Relaxed surfaces of TaAg3Te4 (P-43m)

Miller indices refer to the conventional cell with roughly a = 6.4 Å. A slab's termination, or an adsorbate's site, needn't be the most stable one. Unless it was free, the lattice is the bulk crystal's, which may come from another functional.

A (100) slab (12 Ag, 4 Ta and 16 Te atoms), relaxed in r2SCAN+rVV10:
32
Lattice="8.9873 0 0 0 8.9873 0 0 0 27.61" pbc="T T F"
Ag 0 0 7.751
Te 4.494 2.45 8.944
Te 4.494 6.538 8.944
Te 0 2.259 9.135
Te 0 6.728 9.135
Ag 2.337 2.219 10.612
Ag 6.65 2.219 10.612
Ta 4.494 4.494 10.614
Ag 2.337 6.769 10.612
Ag 6.65 6.769 10.612
Ta 0 0 10.681
Te 2.202 0 12.205
Te 6.785 0 12.205
Te 2.272 4.494 12.17
Te 6.716 4.494 12.17
Ag 0 0 13.836
Ag 4.494 4.494 13.774
Te 0 2.222 15.44
Te 4.494 2.292 15.405
Te 4.494 6.696 15.405
Te 0 6.765 15.44
Ta 4.494 4.494 16.929
Ta 0 0 16.996
Ag 2.275 2.156 16.998
Ag 6.712 2.156 16.998
Ag 2.275 6.831 16.998
Ag 6.712 6.831 16.998
Te 2.234 4.494 18.475
Te 6.753 4.494 18.475
Te 2.044 0 18.666
Te 6.943 0 18.666
Ag 4.494 4.494 19.859

A (100) slab (6 Ag, 2 Ta and 8 Te atoms), relaxed in r2SCAN+rVV10 with the first 8 atoms held:
16
Lattice="6.355 0 0 0 6.355 0 0 0 25.9896" pbc="T T F"
Te 1.557 1.557 10.564
Te 4.798 4.798 10.564
Ag 0 0 12.185
Te 4.798 1.557 13.805
Te 1.557 4.798 13.805
Ta 0 0 15.362
Ag 3.177 0 15.362
Ag 0 3.177 15.362
Te 4.915 1.44 7.357
Te 1.44 4.915 7.357
Ag 3.177 0 8.941
Ag 0 3.177 8.941
Ta 0 0 9.008
Te 1.6 1.6 16.946
Te 4.755 4.755 16.946
Ag 0 0 18.319

A (110) slab (9 Ag, 3 Ta and 12 Te atoms), relaxed in r2SCAN+rVV10:
24
Lattice="6.355 0 0 0 8.9873 0 0 0 28.3809" pbc="T T F"
Te 1.449 4.38 7.487
Ag 0.325 6.757 7.925
Te 4.9 2.319 9.514
Ag 3.161 4.45 9.647
Ta 6.333 4.509 9.722
Te 4.728 6.751 9.756
Ag 6.253 2.267 11.898
Te 1.564 4.469 11.902
Te 1.509 0.035 11.996
Ag 0.012 6.726 11.966
Ag 3.142 0.017 14.19
Ta 6.31 0.029 14.19
Te 4.753 2.227 14.19
Te 4.77 6.801 14.19
Te 1.509 0.035 16.385
Ag 0.012 6.726 16.415
Ag 6.253 2.267 16.483
Te 1.564 4.469 16.479
Te 4.728 6.751 18.625
Ag 3.161 4.45 18.734
Ta 6.333 4.509 18.659
Te 4.9 2.319 18.867
Ag 0.325 6.757 20.456
Te 1.449 4.38 20.894

A (310) slab (18 Ag, 6 Ta and 24 Te atoms), relaxed in r2SCAN+rVV10 with the first 20 atoms held:
48
Lattice="6.355 0 0 0 20.0962 0 0 0 28.8873" pbc="T T F"
Ag 0 7.034 12.434
Te 4.798 12.018 12.414
Ag 0 17.082 12.434
Te 4.798 2.05 12.454
Ta 0 4.019 13.439
Ag 3.177 4.019 13.439
Te 1.557 9.063 13.399
Te 1.557 19.071 13.479
Ag 0 1.005 14.444
Te 4.798 5.989 14.424
Ag 0 11.053 14.444
Te 4.798 16.117 14.464
Te 1.557 3.034 15.408
Ta 0 18.087 15.448
Ag 3.177 18.087 15.448
Te 1.557 13.043 15.488
Te 4.798 20.056 16.433
Ag 0 5.024 16.453
Te 4.798 10.088 16.473
Ag 0 15.072 16.453
Te 1.549 17.165 7.605
Te 4.97 14.352 8.341
Ag 0.085 9.223 8.663
Te 1.579 11.233 9.526
Ta 0.133 16.197 9.505
Ag 3.306 16.232 9.514
Te 4.792 8.072 10.41
Te 5.012 18.26 10.359
Ag 6.275 13.261 10.469
Ag 0.307 2.804 10.721
Te 1.597 5.022 11.44
Ta 0.009 10.097 11.447
Ag 3.174 10.054 11.419
Te 1.682 15.117 11.504
Te 1.606 7.026 17.449
Te 1.618 17.042 17.433
Ta 0 12.061 17.461
Ag 3.179 12.079 17.516
Ag 0.133 19.077 18.232
Te 4.789 3.969 18.438
Ag 0.059 9.079 18.472
Te 4.904 13.973 18.544
Ta 0.031 6.04 19.401
Ag 3.215 6.037 19.467
Te 1.449 11.222 19.487
Ag 0.408 3.252 20.098
Te 4.947 7.909 20.498
Te 1.513 5.236 21.485

A (311) slab (18 Ag, 6 Ta and 24 Te atoms), relaxed in r2SCAN+rVV10 with the first 20 atoms held:
48
Lattice="8.9873 0 0 4.4936 14.9037 0 0 0 26.3584" pbc="T T F"
Te 4.494 12.14 11.244
Te 8.987 12.221 11.206
Te 2.202 4.756 11.282
Te 6.785 4.756 11.282
Ag 4.494 0 11.733
Ag 2.247 7.452 11.733
Ag 6.74 7.452 11.733
Ta 8.987 5.42 12.691
Te 4.494 8.156 13.122
Te 2.292 0.691 13.198
Te 6.696 0.691 13.198
Te 8.987 8.075 13.16
Ag 2.247 3.387 13.649
Ag 6.74 3.387 13.649
Ag 4.494 10.839 13.649
Ta 4.494 1.355 14.607
Te 8.987 4.092 15.038
Te 4.494 4.011 15.076
Te 6.696 11.53 15.114
Te 11.279 11.53 15.114
Te 6.927 12.965 7.363
Te 11.048 12.965 7.363
Te 8.987 2.194 7.939
Ag 4.494 8.144 8.196
Ag 2.003 0.519 8.435
Ag 6.984 0.519 8.435
Ta 8.987 13.61 8.871
Te 4.494 1.358 9.331
Te 6.753 8.878 9.383
Te 11.222 8.878 9.383
Ag 6.723 11.624 9.736
Ag 11.252 11.624 9.736
Ag 8.987 3.67 10.13
Ta 4.494 9.513 10.795
Ag 8.987 6.779 15.58
Ag 6.65 14.256 15.575
Ag 11.325 14.256 15.575
Ta 4.494 12.198 16.526
Te 8.987 14.831 16.941
Te 2.224 7.338 17.213
Te 6.763 7.338 17.213
Te 4.494 14.759 17.183
Ag 4.494 2.553 17.296
Ag 6.682 10.131 17.505
Ag 11.293 10.131 17.505
Ta 8.987 8.26 18.182
Te 4.494 11.052 18.888
Te 8.987 10.688 19.047
